Relaxed structures from a DFT study of the MnP-type NiSi(010) / 7 atomic planes of N-terminated rock-salt TiN(111) / bcc Mo(110) junction

They can include metastable forms and reference structures, such as a clean host or a free molecule. Learned potentials proposed many of the starting structures, and made any amorphous part.

The stack (Mo99N76Ni71Si71Ti57), relaxed in r2SCAN under constraints:
374
Lattice="7.7317 0 0 -2.1425 18.5441 0 0 0 43" pbc="T T F"
Si 1.623 0.148 6.5
Si 6.17 0.769 6.5
Ni 2.67 2.242 6.5
Ni 0.392 3.653 6.5
Si 5.834 3.857 6.5
Si 2.649 4.478 6.5
Ni 6.88 5.951 6.5
Ni 4.602 7.362 6.5
Si 2.312 7.565 6.5
Si -0.872 8.186 6.5
Ni 3.359 9.66 6.5
Ni 1.081 11.071 6.5
Si -1.209 11.274 6.5
Si 3.338 11.895 6.5
Ni -0.162 13.368 6.5
Ni 5.292 14.78 6.5
Si 3.002 14.983 6.5
Si -0.183 15.604 6.5
Ni 4.048 17.077 6.5
Ni 1.771 18.489 6.5
Ni 0.004 0.009 8.166
Si 4.235 1.482 8.166
Si 1.051 2.103 8.166
Ni 6.493 2.306 8.166
Ni 4.215 3.718 8.166
Si 0.714 5.191 8.166
Si 5.261 5.812 8.166
Ni 2.971 6.015 8.166
Ni 0.694 7.426 8.166
Si 4.925 8.899 8.166
Si 1.74 9.52 8.166
Ni -0.55 9.724 8.166
Ni 4.904 11.135 8.166
Si 1.404 12.608 8.166
Si 5.951 13.229 8.166
Ni 3.661 13.432 8.166
Ni 1.383 14.844 8.166
Si 5.614 16.317 8.166
Si 2.43 16.938 8.166
Ni 0.139 17.141 8.166
Si 1.623 0.148 9.831
Si 6.17 0.769 9.831
Ni 2.67 2.242 9.831
Ni 0.392 3.653 9.831
Si 5.834 3.857 9.831
Si 2.649 4.478 9.831
Ni 6.88 5.951 9.831
Ni 4.602 7.362 9.831
Si 2.312 7.565 9.831
Si -0.872 8.186 9.831
Ni 3.359 9.66 9.831
Ni 1.081 11.071 9.831
Si -1.209 11.274 9.831
Si 3.338 11.895 9.831
Ni -0.162 13.368 9.831
Ni 5.292 14.78 9.831
Si 3.002 14.983 9.831
Si -0.183 15.604 9.831
Ni 4.048 17.077 9.831
Ni 1.771 18.489 9.831
Si 4.283 1.526 11.439
Ni 0.032 0.012 11.489
Si 1.059 2.113 11.482
Ni 6.51 2.331 11.46
Ni 4.217 3.75 11.497
Si 0.709 5.177 11.51
Si 5.231 5.831 11.517
Ni 2.934 6.028 11.505
Ni 0.657 7.418 11.484
Si 4.836 8.89 11.533
Si 1.698 9.529 11.511
Ni -0.588 9.711 11.51
Ni 4.884 11.133 11.507
Si 1.44 12.595 11.513
Si 5.941 13.201 11.475
Ni 3.656 13.442 11.515
Ni 1.398 14.839 11.48
Si 5.633 16.31 11.489
Si 2.46 16.902 11.485
Ni 0.161 17.136 11.466
Ni 1.829 18.503 13.033
Si 1.723 0.181 13.095
Si 6.243 0.798 13.13
Ni 2.725 2.277 13.092
Si 6.717 8.127 13.106
Ni -0.161 13.36 13.098
Ni 5.317 14.73 13.148
Si -0.151 15.585 13.133
Ni 4.101 17.088 13.119
Ni 0.412 3.623 13.178
Si 5.854 3.806 13.202
Si 2.646 4.505 13.198
Ni 6.848 5.917 13.15
Ni 4.473 7.37 13.22
Si 2.186 7.568 13.211
Ni 3.259 9.668 13.201
Ni 1.1 11.087 13.18
Si -1.21 11.244 13.164
Si 3.472 11.939 13.24
Si 3.041 15.034 13.192
Ni 0.115 0.016 14.615
Si 4.305 1.521 14.659
Si 1.455 12.963 14.697
Si 5.704 16.315 14.731
Ni 0.167 17.145 14.71
Si 5.197 5.799 14.839
Ni -0.814 9.546 14.778
Si 1.222 2.067 14.859
Ni 4.281 3.728 14.877
Si 0.655 5.156 14.878
Ni 2.859 5.998 14.881
Ni 0.49 7.397 14.877
Si 1.497 9.403 14.915
Ni 5.07 11.234 14.937
Si 6.082 13.336 14.938
Ni 1.508 15.088 14.905
Si 2.468 17.31 14.938
Ni 6.574 2.2 14.954
Si 4.605 8.975 14.973
Ni 3.697 13.502 15.001
Ni 2.647 11.212 15.353
Ni -0.117 11.65 15.401
Ni 4.301 17.257 16.274
Ni 2.903 2.162 16.394
Ni 6.75 5.843 16.443
Ni 4.372 7.279 16.395
Si 6.544 8.081 16.421
Ni 5.302 14.823 16.39
Ni 4.979 0.595 16.524
Ni 0.614 3.618 16.458
Si -0.136 14.938 16.462
Si 3.033 15.421 16.495
Si 0.662 18.446 16.494
Si 7.369 0.883 16.623
Si 5.946 3.652 16.558
Si 2.895 4.483 16.572
Si 1.949 7.285 16.574
Ni 3.023 9.275 16.845
Ni -1.15 17.068 16.805
Si 6.279 10.702 17.093
Si 3.901 12.536 17.117
Si 1.265 11.485 17.229
N 6.652 9.094 17.922
N 4.689 11.071 17.924
N -0.367 11.744 18.139
N 2.333 12.667 18.075
N 4.874 13.722 18.116
N 0.367 17.73 18.1
N 0.198 1.143 18.221
N 5.694 3.155 18.218
N 3.424 5.004 18.167
N 1.318 7.008 18.175
N 4.005 8.005 18.182
N 1.761 10.049 18.186
N 0.02 14.703 18.18
N 2.651 15.675 18.18
N 5.338 16.77 18.205
N 5.261 0.179 18.331
N 2.977 2.146 18.315
N 0.743 4.076 18.322
N 6.239 6.046 18.293
Ti 5.949 15.123 19.147
Ti 1.309 2.488 19.235
Ti 4.556 6.389 19.201
Ti 3.72 17.12 19.223
Ti 3.587 0.562 19.261
Ti 6.285 1.498 19.346
Ti 4.042 3.443 19.323
Ti 6.815 4.46 19.29
Ti 1.8 5.386 19.337
Ti -0.397 7.304 19.288
Ti 2.348 8.356 19.296
Ti 5.066 9.244 19.336
Ti 1.012 16.113 19.268
Ti -1.295 18.052 19.321
Ti 0.124 10.191 19.449
Ti 5.647 12.221 19.413
Ti 0.563 13.198 19.355
Ti 3.265 14.157 19.381
Ti 2.87 11.192 19.488
N 5.649 7.667 20.543
N 4.358 15.446 20.528
N -0.664 16.42 20.493
N 2.053 17.396 20.543
N 1.913 0.812 20.574
N 4.644 1.806 20.584
N 7.384 2.778 20.594
N 2.389 3.759 20.597
N 5.124 4.742 20.583
N 0.151 5.731 20.578
N 2.912 6.686 20.567
N 0.683 8.599 20.579
N 3.44 9.584 20.592
N 6.175 10.574 20.571
N 1.197 11.547 20.593
N 3.943 12.534 20.585
N -1.079 13.535 20.552
N 1.623 14.483 20.553
N 4.785 18.389 20.564
Ti -0.029 14.831 21.738
Ti 5.256 0.155 21.79
Ti 0.26 1.153 21.817
Ti 2.984 2.126 21.803
Ti 5.715 3.111 21.828
Ti 0.722 4.078 21.82
Ti 3.473 5.062 21.839
Ti 6.209 6.049 21.787
Ti 1.221 7.028 21.812
Ti 3.985 7.987 21.783
Ti -0.992 8.977 21.804
Ti 1.769 9.925 21.806
Ti 4.525 10.91 21.798
Ti -0.465 11.881 21.815
Ti 2.262 12.868 21.822
Ti 4.993 13.833 21.786
Ti 2.695 15.78 21.777
Ti 5.421 16.757 21.762
Ti 0.4 17.738 21.795
N 3.592 0.491 23.037
N 6.313 1.47 23.041
N 0.592 13.206 23.046
N 3.329 14.173 23.037
N -1.685 15.148 23.035
N 1.029 16.117 23.028
N 3.745 17.086 23.032
N -1.273 18.056 23.022
N 1.306 2.455 23.052
N 4.039 3.432 23.057
N 6.775 4.421 23.063
N 1.792 5.399 23.066
N 4.544 6.374 23.068
N -0.435 7.349 23.07
N 2.335 8.315 23.079
N 5.087 9.296 23.069
N 0.108 10.266 23.071
N 2.86 11.25 23.069
N 5.601 12.226 23.057
Ti 1.918 0.82 24.215
Ti 4.638 1.799 24.226
Ti 7.361 2.779 24.245
Ti 2.361 3.748 24.246
Ti -1.055 13.545 24.245
Ti 1.659 14.507 24.232
Ti 4.367 15.478 24.227
Ti -0.641 16.454 24.226
Ti 2.077 17.423 24.231
Ti 4.802 18.39 24.223
Ti 5.098 4.732 24.261
Ti 0.119 5.703 24.264
Ti 2.87 6.682 24.283
Ti 5.633 7.659 24.26
Ti 0.661 8.65 24.269
Ti 3.424 9.63 24.262
Ti 6.174 10.618 24.268
Ti 1.193 11.582 24.262
Ti 3.943 12.576 24.262
N 5.269 0.182 25.493
N 0.239 1.149 25.496
N 2.939 2.116 25.508
N 5.65 3.088 25.515
N 0.639 4.067 25.53
N 3.377 5.044 25.531
N 6.137 6.038 25.532
N 1.18 7.039 25.521
N 3.974 8.034 25.51
N -0.985 9.013 25.496
N 1.788 9.989 25.497
N 4.548 10.965 25.494
N -0.426 11.947 25.492
N 2.315 12.915 25.494
N 5.054 13.888 25.495
N 0.041 14.856 25.498
N 2.75 15.819 25.494
N 5.456 16.786 25.494
N 0.426 17.757 25.49
Mo 3.597 0.502 26.797
Mo 6.287 1.468 26.8
Mo 1.239 2.431 26.809
Mo 3.938 3.407 26.808
Mo 6.643 4.38 26.81
Mo 1.655 5.363 26.788
Mo 4.425 6.335 26.771
Mo -0.503 7.307 26.761
Mo 2.316 8.291 26.76
Mo 5.111 9.29 26.767
Mo 0.149 10.279 26.758
Mo 2.913 11.261 26.761
Mo 5.672 12.245 26.76
Mo 0.686 13.227 26.773
Mo 3.42 14.205 26.776
Mo -1.593 15.179 26.786
Mo 1.113 16.155 26.786
Mo 3.806 17.119 26.787
Mo -1.232 18.085 26.791
Mo 7.499 0.631 29.049
Mo 2.405 1.565 29.048
Mo 2.721 18.246 29.05
Mo 5.036 2.494 29.052
Mo -0.071 3.424 29.06
Mo 2.538 4.351 29.073
Mo 5.133 5.276 29.091
Mo -0.023 6.198 29.113
Mo 2.531 7.123 29.127
Mo 5.076 8.055 29.118
Mo -0.112 8.997 29.091
Mo 2.45 9.937 29.084
Mo 5.025 10.872 29.094
Mo -0.121 11.8 29.1
Mo 2.474 12.721 29.101
Mo 5.076 13.637 29.097
Mo -0.049 14.554 29.085
Mo 2.566 15.468 29.073
Mo 5.188 16.391 29.061
Mo 0.086 17.314 29.055
Mo 3.632 0.651 31.269
Mo 6.243 1.576 31.27
Mo 1.118 2.5 31.276
Mo 3.721 3.423 31.282
Mo 6.317 4.345 31.291
Mo 1.175 5.266 31.297
Mo 3.761 6.193 31.298
Mo 6.345 7.128 31.295
Mo 1.198 8.064 31.296
Mo 3.785 8.995 31.297
Mo 6.376 9.924 31.292
Mo 1.237 10.852 31.286
Mo 3.835 11.784 31.285
Mo -1.298 12.716 31.286
Mo 1.301 13.646 31.285
Mo 3.904 14.574 31.283
Mo -1.223 15.499 31.28
Mo 1.386 16.423 31.275
Mo 3.996 17.347 31.271
Mo -1.122 18.272 31.268
Mo 7.473 0.653 33.487
Mo 2.34 1.58 33.487
Mo 4.939 2.507 33.487
Mo -0.193 3.435 33.487
Mo 2.406 4.362 33.487
Mo 5.005 5.289 33.487
Mo -0.128 6.216 33.487
Mo 2.471 7.144 33.487
Mo 5.07 8.071 33.487
Mo -0.063 8.998 33.487
Mo 2.536 9.925 33.487
Mo 5.135 10.852 33.487
Mo 0.002 11.78 33.487
Mo 2.601 12.707 33.487
Mo 5.2 13.634 33.487
Mo 0.067 14.561 33.487
Mo 2.666 15.488 33.487
Mo 5.265 16.416 33.487
Mo 0.133 17.343 33.487
Mo 2.732 18.27 33.487
Mo 3.607 0.653 35.69
Mo 6.206 1.58 35.69
Mo 1.073 2.507 35.69
Mo 3.672 3.435 35.69
Mo 6.271 4.362 35.69
Mo 1.139 5.289 35.69
Mo 3.738 6.216 35.69
Mo 6.337 7.144 35.69
Mo 1.204 8.071 35.69
Mo 3.803 8.998 35.69
Mo 6.402 9.925 35.69
Mo 1.269 10.852 35.69
Mo 3.868 11.78 35.69
Mo -1.265 12.707 35.69
Mo 1.334 13.634 35.69
Mo 3.933 14.561 35.69
Mo -1.199 15.488 35.69
Mo 1.4 16.416 35.69
Mo 3.999 17.343 35.69
Mo -1.134 18.27 35.69

The stack (Mo99N76Ni71Si71Ti57), relaxed in r2SCAN under constraints:
374
Lattice="7.7317 0 0 -2.1425 18.5441 0 0 0 43" pbc="T T F"
Si 1.623 0.148 6.5
Si 6.17 0.769 6.5
Ni 2.67 2.242 6.5
Ni 0.392 3.653 6.5
Si 5.834 3.857 6.5
Si 2.649 4.478 6.5
Ni 6.88 5.951 6.5
Ni 4.602 7.362 6.5
Si 2.312 7.565 6.5
Si -0.872 8.186 6.5
Ni 3.359 9.66 6.5
Ni 1.081 11.071 6.5
Si -1.209 11.274 6.5
Si 3.338 11.895 6.5
Ni -0.162 13.368 6.5
Ni 5.292 14.78 6.5
Si 3.002 14.983 6.5
Si -0.183 15.604 6.5
Ni 4.048 17.077 6.5
Ni 1.771 18.489 6.5
Ni 0.004 0.009 8.166
Si 4.235 1.482 8.166
Si 1.051 2.103 8.166
Ni 6.493 2.306 8.166
Ni 4.215 3.718 8.166
Si 0.714 5.191 8.166
Si 5.261 5.812 8.166
Ni 2.971 6.015 8.166
Ni 0.694 7.426 8.166
Si 4.925 8.899 8.166
Si 1.74 9.52 8.166
Ni -0.55 9.724 8.166
Ni 4.904 11.135 8.166
Si 1.404 12.608 8.166
Si 5.951 13.229 8.166
Ni 3.661 13.432 8.166
Ni 1.383 14.844 8.166
Si 5.614 16.317 8.166
Si 2.43 16.938 8.166
Ni 0.139 17.141 8.166
Si 1.623 0.148 9.831
Si 6.17 0.769 9.831
Ni 2.67 2.242 9.831
Ni 0.392 3.653 9.831
Si 5.834 3.857 9.831
Si 2.649 4.478 9.831
Ni 6.88 5.951 9.831
Ni 4.602 7.362 9.831
Si 2.312 7.565 9.831
Si -0.872 8.186 9.831
Ni 3.359 9.66 9.831
Ni 1.081 11.071 9.831
Si -1.209 11.274 9.831
Si 3.338 11.895 9.831
Ni -0.162 13.368 9.831
Ni 5.292 14.78 9.831
Si 3.002 14.983 9.831
Si -0.183 15.604 9.831
Ni 4.048 17.077 9.831
Ni 1.771 18.489 9.831
Si 4.285 1.524 11.438
Ni 0.032 0.01 11.488
Si 1.06 2.11 11.481
Ni 6.513 2.329 11.459
Ni 4.219 3.748 11.495
Si 0.713 5.177 11.508
Si 5.233 5.831 11.515
Ni 2.937 6.028 11.504
Ni 0.66 7.418 11.481
Si 4.837 8.894 11.53
Si 1.698 9.534 11.512
Ni -0.588 9.714 11.511
Ni 4.881 11.137 11.507
Si 1.435 12.594 11.517
Si 5.94 13.204 11.477
Ni 3.652 13.443 11.517
Ni 1.396 14.838 11.484
Si 5.631 16.308 11.491
Si 2.459 16.899 11.486
Ni 0.16 17.134 11.467
Ni 1.829 18.499 13.033
Si 1.723 0.178 13.095
Si 6.244 0.794 13.127
Ni 2.728 2.273 13.09
Ni 6.854 5.915 13.146
Si 6.719 8.122 13.094
Ni -0.167 13.361 13.111
Si -0.155 15.586 13.139
Ni 4.097 17.084 13.123
Ni 0.417 3.622 13.175
Si 5.861 3.805 13.195
Si 2.65 4.501 13.193
Ni 4.477 7.372 13.216
Si 2.192 7.574 13.204
Ni 3.263 9.675 13.2
Ni 1.096 11.089 13.188
Si -1.215 11.254 13.162
Si 3.472 11.945 13.247
Ni 5.31 14.731 13.153
Si 3.033 15.033 13.201
Ni 0.114 0.012 14.615
Si 4.31 1.516 14.657
Ni -0.793 9.555 14.744
Si 1.449 12.968 14.708
Si 5.697 16.311 14.741
Ni 0.16 17.146 14.716
Si 5.2 5.798 14.832
Si 1.227 2.061 14.854
Ni 6.581 2.197 14.948
Ni 4.291 3.724 14.866
Si 0.665 5.163 14.867
Ni 2.867 6.002 14.868
Ni 0.497 7.402 14.866
Si 1.51 9.407 14.912
Ni 5.072 11.234 14.943
Ni 1.499 15.092 14.922
Si 2.462 17.311 14.942
Si 4.618 8.984 14.963
Si 6.067 13.349 14.952
Ni 3.689 13.507 15.015
Ni 2.644 11.225 15.361
Ni -0.135 11.663 15.406
Ni 4.293 17.258 16.279
Ni 2.909 2.161 16.386
Ni 0.627 3.622 16.443
Ni 6.759 5.859 16.427
Ni 4.377 7.29 16.379
Si 6.548 8.104 16.402
Ni 5.288 14.83 16.41
Ni 4.975 0.593 16.527
Si 5.964 3.661 16.54
Si -0.148 14.946 16.483
Si 3.018 15.428 16.518
Si 0.659 18.444 16.502
Si 7.371 0.878 16.621
Si 2.909 4.484 16.554
Si 1.962 7.298 16.557
Ni 3.026 9.291 16.845
Ni -1.16 17.077 16.812
Si 6.256 10.734 17.1
Si 3.873 12.558 17.138
Si 1.238 11.506 17.237
N 6.64 9.118 17.904
N 4.662 11.089 17.935
N 3.449 5.01 18.143
N 2.302 12.684 18.092
N 4.845 13.736 18.147
N 0.367 17.732 18.11
N 0.214 1.142 18.213
N 5.72 3.156 18.199
N 1.33 7.016 18.157
N 4.005 8.019 18.165
N 1.742 10.065 18.184
N -0.395 11.763 18.159
N -0.006 14.718 18.204
N 2.635 15.684 18.202
N 5.337 16.77 18.225
N 5.275 0.178 18.332
N 3.004 2.144 18.305
N 0.775 4.079 18.301
N 6.256 6.054 18.271
Ti 1.329 2.49 19.216
Ti 4.573 6.399 19.174
Ti 5.929 15.129 19.186
Ti 3.715 17.124 19.242
Ti 3.599 0.562 19.265
Ti 6.305 1.498 19.34
Ti 4.067 3.444 19.299
Ti 6.838 4.465 19.256
Ti 1.826 5.39 19.31
Ti -0.381 7.307 19.267
Ti 2.35 8.368 19.276
Ti 5.058 9.257 19.327
Ti 0.997 16.121 19.297
Ti -1.293 18.055 19.332
Ti 5.608 12.234 19.436
Ti 0.527 13.213 19.382
Ti 3.235 14.17 19.413
Ti 0.104 10.201 19.45
Ti 2.833 11.208 19.502
N 0.188 5.738 20.546
N 2.936 6.694 20.538
N 5.659 7.676 20.517
N -0.683 16.43 20.522
N 1.942 0.823 20.573
N 4.682 1.819 20.573
N -0.3 2.787 20.571
N 2.438 3.769 20.569
N 5.172 4.75 20.552
N 0.676 8.607 20.564
N 3.417 9.591 20.585
N 6.138 10.578 20.578
N 1.149 11.551 20.609
N 3.891 12.542 20.612
N -1.13 13.543 20.584
N 1.578 14.491 20.586
N 4.323 15.459 20.562
N 2.051 17.409 20.56
N 4.797 18.402 20.572
Ti 5.267 0.162 21.789
Ti 0.296 1.167 21.81
Ti 3.034 2.142 21.786
Ti 5.781 3.127 21.81
Ti 0.789 4.099 21.792
Ti 3.542 5.077 21.811
Ti 6.259 6.071 21.758
Ti 1.26 7.045 21.787
Ti 4.003 8.003 21.771
Ti -1 8.987 21.802
Ti 1.74 9.929 21.813
Ti 4.478 10.913 21.808
Ti -0.526 11.881 21.827
Ti 2.192 12.866 21.838
Ti 4.925 13.835 21.814
Ti -0.087 14.831 21.766
Ti 2.644 15.784 21.804
Ti 5.392 16.762 21.78
Ti 0.393 17.747 21.809
N 3.628 0.521 23.044
N 6.373 1.5 23.034
N 1.383 2.483 23.032
N 4.125 3.455 23.025
N 6.863 4.437 23.025
N 1.872 5.408 23.026
N 4.607 6.377 23.031
N -0.396 7.344 23.039
N -1.27 18.084 23.041
N 2.342 8.304 23.058
N 5.062 9.281 23.058
N 0.057 10.25 23.073
N 2.786 11.235 23.081
N 5.514 12.214 23.08
N 0.498 13.203 23.078
N 3.238 14.176 23.076
N 5.969 15.159 23.074
N 0.973 16.136 23.064
N 3.717 17.11 23.062
Ti 1.967 0.866 24.216
Ti 4.721 1.849 24.219
Ti -0.26 2.813 24.234
Ti 2.486 3.771 24.22
Ti 5.219 4.743 24.224
Ti 0.223 5.698 24.227
Ti 2.948 6.67 24.245
Ti 5.676 7.635 24.235
Ti 4.81 18.445 24.235
Ti 0.666 8.617 24.256
Ti 3.388 9.595 24.257
Ti 6.1 10.576 24.27
Ti 1.086 11.553 24.275
Ti 3.816 12.553 24.28
Ti -1.186 13.536 24.277
Ti 1.539 14.517 24.27
Ti 4.272 15.499 24.273
Ti -0.707 16.485 24.263
Ti 2.047 17.463 24.261
N 5.313 0.245 25.486
N 0.349 1.217 25.481
N 3.103 2.185 25.484
N 5.857 3.159 25.485
N 0.874 4.126 25.491
N 3.606 5.085 25.491
N 6.334 6.052 25.498
N 1.313 7.021 25.501
N 4.03 7.992 25.503
N -1 8.966 25.504
N 1.706 9.938 25.51
N 4.405 10.916 25.514
N -0.622 11.897 25.517
N 2.086 12.873 25.527
N 4.811 13.854 25.531
N -0.183 14.84 25.534
N 2.573 15.831 25.523
N 5.348 16.824 25.511
N 0.396 17.816 25.498
Mo 3.681 0.517 26.758
Mo 6.448 1.504 26.754
Mo 1.472 2.484 26.76
Mo 4.228 3.459 26.762
Mo 6.978 4.439 26.774
Mo 1.979 5.419 26.778
Mo 4.696 6.389 26.782
Mo -0.334 7.366 26.789
Mo 2.371 8.335 26.793
Mo 5.06 9.303 26.798
Mo 0.02 10.278 26.798
Mo 2.708 11.24 26.808
Mo 5.403 12.214 26.808
Mo 0.362 13.187 26.818
Mo 3.082 14.167 26.804
Mo 5.823 15.138 26.788
Mo 0.876 16.11 26.765
Mo 3.676 17.081 26.756
Mo -1.252 18.065 26.753
Mo 6.174 0.222 29.09
Mo 1.006 1.164 29.085
Mo 3.582 2.097 29.097
Mo 6.167 3.021 29.104
Mo 1.033 3.942 29.106
Mo 3.636 4.858 29.1
Mo 6.243 5.771 29.089
Mo 1.127 6.689 29.075
Mo 3.752 7.61 29.065
Mo 6.382 8.539 29.058
Mo 1.285 9.467 29.053
Mo 3.921 10.401 29.052
Mo -1.174 11.33 29.055
Mo 1.456 12.262 29.057
Mo 4.077 13.191 29.066
Mo -1.05 14.117 29.079
Mo 1.541 15.042 29.097
Mo 4.113 15.966 29.115
Mo -1.063 16.892 29.123
Mo 1.482 17.828 29.111
Mo 2.341 0.217 31.299
Mo 4.931 1.144 31.294
Mo -0.206 2.073 31.289
Mo 2.392 3.005 31.288
Mo 4.992 3.937 31.29
Mo -0.139 4.867 31.288
Mo 2.464 5.795 31.287
Mo 5.069 6.721 31.283
Mo -0.055 7.645 31.279
Mo 2.556 8.57 31.274
Mo 5.168 9.494 31.274
Mo 0.048 10.419 31.273
Mo 2.658 11.343 31.276
Mo 5.264 12.267 31.28
Mo 0.135 13.19 31.287
Mo 2.73 14.112 31.294
Mo 5.32 15.034 31.299
Mo 0.173 15.961 31.297
Mo 2.757 16.896 31.295
Mo 5.342 17.83 31.296
Mo 6.227 0.22 33.489
Mo 1.094 1.147 33.489
Mo 3.693 2.074 33.489
Mo 6.292 3.002 33.489
Mo 1.159 3.929 33.489
Mo 3.758 4.856 33.489
Mo 6.357 5.783 33.489
Mo 1.224 6.71 33.489
Mo 3.823 7.638 33.489
Mo 6.422 8.565 33.489
Mo 1.29 9.492 33.489
Mo 3.889 10.419 33.489
Mo -1.244 11.346 33.489
Mo 1.355 12.274 33.489
Mo 3.954 13.201 33.489
Mo -1.179 14.128 33.489
Mo 1.42 15.055 33.489
Mo 4.019 15.982 33.489
Mo -1.114 16.91 33.489
Mo 1.485 17.837 33.489
Mo 2.361 0.22 35.693
Mo 4.96 1.147 35.693
Mo -0.173 2.074 35.693
Mo 2.426 3.002 35.693
Mo 5.025 3.929 35.693
Mo -0.108 4.856 35.693
Mo 2.491 5.783 35.693
Mo 5.09 6.71 35.693
Mo -0.043 7.638 35.693
Mo 2.556 8.565 35.693
Mo 5.155 9.492 35.693
Mo 0.023 10.419 35.693
Mo 2.622 11.346 35.693
Mo 5.221 12.274 35.693
Mo 0.088 13.201 35.693
Mo 2.687 14.128 35.693
Mo 5.286 15.055 35.693
Mo 0.153 15.982 35.693
Mo 2.752 16.91 35.693
Mo 5.351 17.837 35.693
